Relaxed surfaces of BaCu2O4 (Cmmm)

Miller indices refer to the conventional cell with roughly a = 5.4 Å, b = 7.1 Å, c = 5.8 Å. A slab's termination, or an adsorbate's site, needn't be the most stable one. Unless it was free, the lattice is the bulk crystal's, which may come from another functional.

A (021) slab (4 Ba, 8 Cu and 16 O atoms), relaxed in r2SCAN+U:
28
Lattice="5.3528 0 0 -2.6764 6.7787 0 0 0 26.1447" pbc="T T F"
O -1.334 5.972 8.168
O 1.334 5.972 8.168
Cu 0 0.309 8.645
Cu 2.676 0.354 8.561
Ba 0 3.782 8.692
O 1.339 1.482 9.076
O 4.014 1.482 9.076
O -1.33 4.159 11.021
O 1.33 4.159 11.021
Ba 2.676 1.839 11.534
Cu 2.676 5.274 11.538
Cu 0 5.208 11.685
O -1.344 6.319 12.202
O 1.344 6.319 12.202
O 1.344 2.31 13.943
O 4.009 2.31 13.943
Cu 0 3.42 14.46
Ba 0 0.01 14.61
Cu 2.676 3.354 14.607
O -1.33 4.469 15.123
O 1.33 4.469 15.123
O 1.337 0.368 17.069
O 4.016 0.368 17.069
Cu 2.676 1.541 17.5
Ba 0 4.846 17.452
Cu 0 1.496 17.584
O 1.334 2.656 17.976
O 4.019 2.656 17.976

A (201) slab (10 Ba, 20 Cu and 40 O atoms), relaxed in r2SCAN+U:
70
Lattice="7.288 0 0 0.4064 12.3796 0 0 0 27.9436" pbc="T T F"
O 1.029 2.07 8.622
O 6.155 5.963 8.621
O 4.876 8.26 8.622
O 2.714 12.153 8.621
Cu 2.764 1.532 8.805
Cu 6.611 7.721 8.805
Ba 3.545 6.017 9.346
Ba 7.392 12.207 9.346
O 4.327 0.775 9.524
O 2.946 3.259 9.523
O 0.887 6.965 9.524
O 6.793 9.449 9.523
Cu 1.325 2.785 10.267
Cu 6.916 5.839 10.267
Cu 5.172 8.975 10.267
Cu 3.475 12.029 10.267
O 7.14 1.992 11.024
O 5.465 5.006 11.024
O 3.699 8.182 11.024
O 2.024 11.196 11.024
Ba 4.506 2.502 11.656
Ba 1.065 8.692 11.656
O 1.811 3.179 11.993
O 0.217 6.047 11.993
O 5.658 9.369 11.993
O 4.064 12.237 11.993
Cu 0.426 2.251 12.735
Cu 5.985 5.362 12.736
Cu 4.274 8.441 12.735
Cu 2.544 11.551 12.736
O 6.265 1.435 13.488
O 4.527 4.562 13.488
O 2.825 7.624 13.488
O 1.086 10.752 13.488
Ba 1.881 5.097 13.972
Ba 5.729 11.287 13.972
O 0.938 2.57 14.456
O 6.524 5.632 14.456
O 4.785 8.76 14.456
O 3.083 11.822 14.456
Cu 6.777 1.754 15.208
Cu 5.066 4.832 15.208
Cu 3.336 7.943 15.208
Cu 1.625 11.022 15.208
O 5.392 0.825 15.951
O 3.546 4.147 15.95
O 1.952 7.015 15.951
O 7.393 10.337 15.95
Ba 2.698 1.502 16.288
Ba 6.545 7.692 16.288
O 7.352 2.012 16.92
O 5.586 5.188 16.919
O 3.911 8.202 16.92
O 2.145 11.378 16.919
Cu 5.879 1.219 17.677
Cu 4.135 4.355 17.676
Cu 2.438 7.409 17.677
Cu 0.694 10.545 17.676
O 4.258 0.745 18.421
O 2.876 3.23 18.42
O 0.817 6.935 18.421
O 6.724 9.419 18.42
Ba 0.218 4.177 18.597
Ba 4.065 10.367 18.597
Cu 4.439 2.473 19.139
Cu 0.999 8.663 19.139
O 6.174 1.934 19.322
O 4.896 4.231 19.322
O 2.734 8.124 19.322
O 1.456 10.421 19.322
